Relaxed surfaces of Sr2GaLiZn2N4 (P21/m)

Miller indices refer to the conventional cell with roughly a = 6.1 Å, b = 7.1 Å, c = 6.1 Å, beta = 90.5°. A slab's termination, or an adsorbate's site, needn't be the most stable one. Unless it was free, the lattice is the bulk crystal's, which may come from another functional.

A (101) slab (4 Ga, 4 Li, 16 N, 8 Sr and 8 Zn atoms), relaxed in r2SCAN:
40
Lattice="7.1188 0 0 0 8.6142 0 0 0 23.8545" pbc="T T F"
Sr 1.78 7.949 7.687
Li 1.78 5.052 7.86
Ga 5.339 5.747 8.205
N 3.599 6.504 8.193
N 7.079 6.504 8.193
N 5.339 4.148 9.299
N 1.78 3.867 9.451
Sr 3.592 2.13 9.69
Sr 7.086 2.13 9.69
Zn 0.252 5.152 9.726
Zn 3.307 5.152 9.726
Zn 3.783 7.714 9.953
Zn 6.895 7.714 9.953
N 1.78 0.073 10.095
N 5.339 0.283 10.42
N 0.119 6.228 11.527
N 3.44 6.228 11.527
Ga 1.78 7.308 11.659
Sr 5.339 4.451 11.81
Li 5.339 7.383 11.902
Li 1.78 1.156 11.952
Sr 1.78 4.088 12.044
Ga 5.339 1.23 12.195
N 3.678 2.311 12.327
N 7 2.311 12.327
N 1.78 8.256 13.434
N 5.339 8.465 13.76
Zn 0.224 0.825 13.902
Zn 3.336 0.825 13.902
Zn 3.811 3.386 14.129
Zn 6.867 3.386 14.129
Sr 0.033 6.409 14.165
Sr 3.527 6.409 14.165
N 5.339 4.672 14.404
N 1.78 4.391 14.556
Ga 1.78 2.791 15.65
N 0.039 2.034 15.662
N 3.52 2.034 15.662
Li 5.339 3.487 15.995
Sr 5.339 0.589 16.168

A (101) slab with H added as an adsorbate (4 Ga, 1 H, 4 Li, 16 N, 8 Sr and 8 Zn atoms, net moment 0.7 μB), relaxed in r2SCAN with the first 25 atoms held:
41
Lattice="7.1188 0 0 0 8.6142 0 0 0 23.8545" pbc="T T F"
Sr 1.78 7.949 6.437
Li 1.78 5.052 6.61
N 3.599 6.504 6.943
N 7.079 6.504 6.943
Ga 5.339 5.747 6.955
N 5.339 4.148 8.049
N 1.78 3.867 8.201
Sr 3.592 2.13 8.44
Sr 7.086 2.13 8.44
Zn 0.252 5.152 8.476
Zn 3.307 5.152 8.476
Zn 3.783 7.714 8.703
Zn 6.895 7.714 8.703
N 1.78 0.073 8.845
N 5.339 0.283 9.17
N 0.119 6.228 10.277
N 3.44 6.228 10.277
Ga 1.78 7.308 10.409
Sr 5.339 4.451 10.56
Li 1.78 1.156 10.702
Li 5.339 7.383 10.652
Sr 1.78 4.088 10.794
Ga 5.339 1.23 10.945
N 3.678 2.311 11.077
N 7 2.311 11.077
N 1.783 8.239 12.191
N 5.338 8.451 12.493
Zn 0.195 0.776 12.623
Zn 3.369 0.781 12.626
Zn 3.878 3.326 12.892
Zn 6.783 3.315 12.912
Sr 3.584 6.449 12.919
Sr 7.095 6.443 12.923
N 5.336 4.649 13.142
N 1.784 4.328 13.354
H 1.794 4.838 14.254
N 0.036 1.967 14.394
N 3.547 1.995 14.404
Ga 1.786 2.508 14.413
Li 5.284 3.656 14.856
Sr 5.343 0.522 15.024

A (101) slab with H added as an adsorbate (4 Ga, 1 H, 4 Li, 16 N, 8 Sr and 8 Zn atoms, net moment 0.7 μB), relaxed in r2SCAN with the first 25 atoms held:
41
Lattice="7.1188 0 0 0 8.6142 0 0 0 23.8545" pbc="T T F"
Sr 1.78 7.949 6.437
Li 1.78 5.052 6.61
N 3.599 6.504 6.943
N 7.079 6.504 6.943
Ga 5.339 5.747 6.955
N 5.339 4.148 8.049
N 1.78 3.867 8.201
Sr 3.592 2.13 8.44
Sr 7.086 2.13 8.44
Zn 0.252 5.152 8.476
Zn 3.307 5.152 8.476
Zn 3.783 7.714 8.703
Zn 6.895 7.714 8.703
N 1.78 0.073 8.845
N 5.339 0.283 9.17
N 0.119 6.228 10.277
N 3.44 6.228 10.277
Ga 1.78 7.308 10.409
Sr 5.339 4.451 10.56
Li 1.78 1.156 10.702
Li 5.339 7.383 10.652
Sr 1.78 4.088 10.794
Ga 5.339 1.23 10.945
N 3.678 2.311 11.077
N 7 2.311 11.077
N 1.757 8.245 12.19
Zn 3.369 0.694 12.548
N 5.304 8.538 12.533
Zn 0.236 0.872 12.609
Zn 4.044 3.157 12.84
Zn 6.879 3.497 12.877
Sr 3.443 6.325 13.004
Sr 7.054 6.487 13.023
N 5.297 4.633 13.16
N 1.526 4.463 13.321
Ga 1.894 2.969 14.393
N 0.394 1.762 14.518
N 3.612 2.297 14.6
Li 4.807 3.947 14.949
Sr 5.283 0.701 15.021
H 0.879 0.985 14.99

A (101) slab with H added as an adsorbate (4 Ga, 1 H, 4 Li, 16 N, 8 Sr and 8 Zn atoms, net moment 0.4 μB), relaxed in r2SCAN with the first 25 atoms held:
41
Lattice="7.1188 0 0 0 8.6142 0 0 0 23.8545" pbc="T T F"
Sr 1.78 7.949 6.437
Li 1.78 5.052 6.61
N 3.599 6.504 6.943
N 7.079 6.504 6.943
Ga 5.339 5.747 6.955
N 5.339 4.148 8.049
N 1.78 3.867 8.201
Sr 3.592 2.13 8.44
Sr 7.086 2.13 8.44
Zn 0.252 5.152 8.476
Zn 3.307 5.152 8.476
Zn 3.783 7.714 8.703
Zn 6.895 7.714 8.703
N 1.78 0.073 8.845
N 5.339 0.283 9.17
N 0.119 6.228 10.277
N 3.44 6.228 10.277
Ga 1.78 7.308 10.409
Sr 5.339 4.451 10.56
Li 1.78 1.156 10.702
Li 5.339 7.383 10.652
Sr 1.78 4.088 10.794
Ga 5.339 1.23 10.945
N 3.678 2.311 11.077
N 7 2.311 11.077
N 1.789 8.24 12.148
N 5.355 8.487 12.446
Zn 0.23 0.772 12.628
Zn 3.321 0.838 12.634
Zn 6.639 3.244 12.976
Zn 3.875 3.391 12.991
Sr 0.043 6.426 13.039
Sr 3.59 6.494 12.996
N 5.358 4.693 13.072
N 1.928 4.472 13.39
N 0.126 1.93 14.32
N 3.431 1.947 14.332
Ga 1.767 2.795 14.332
Sr 5.335 0.664 14.979
Li 5.285 4.779 14.983
H 5.364 6.688 15.237
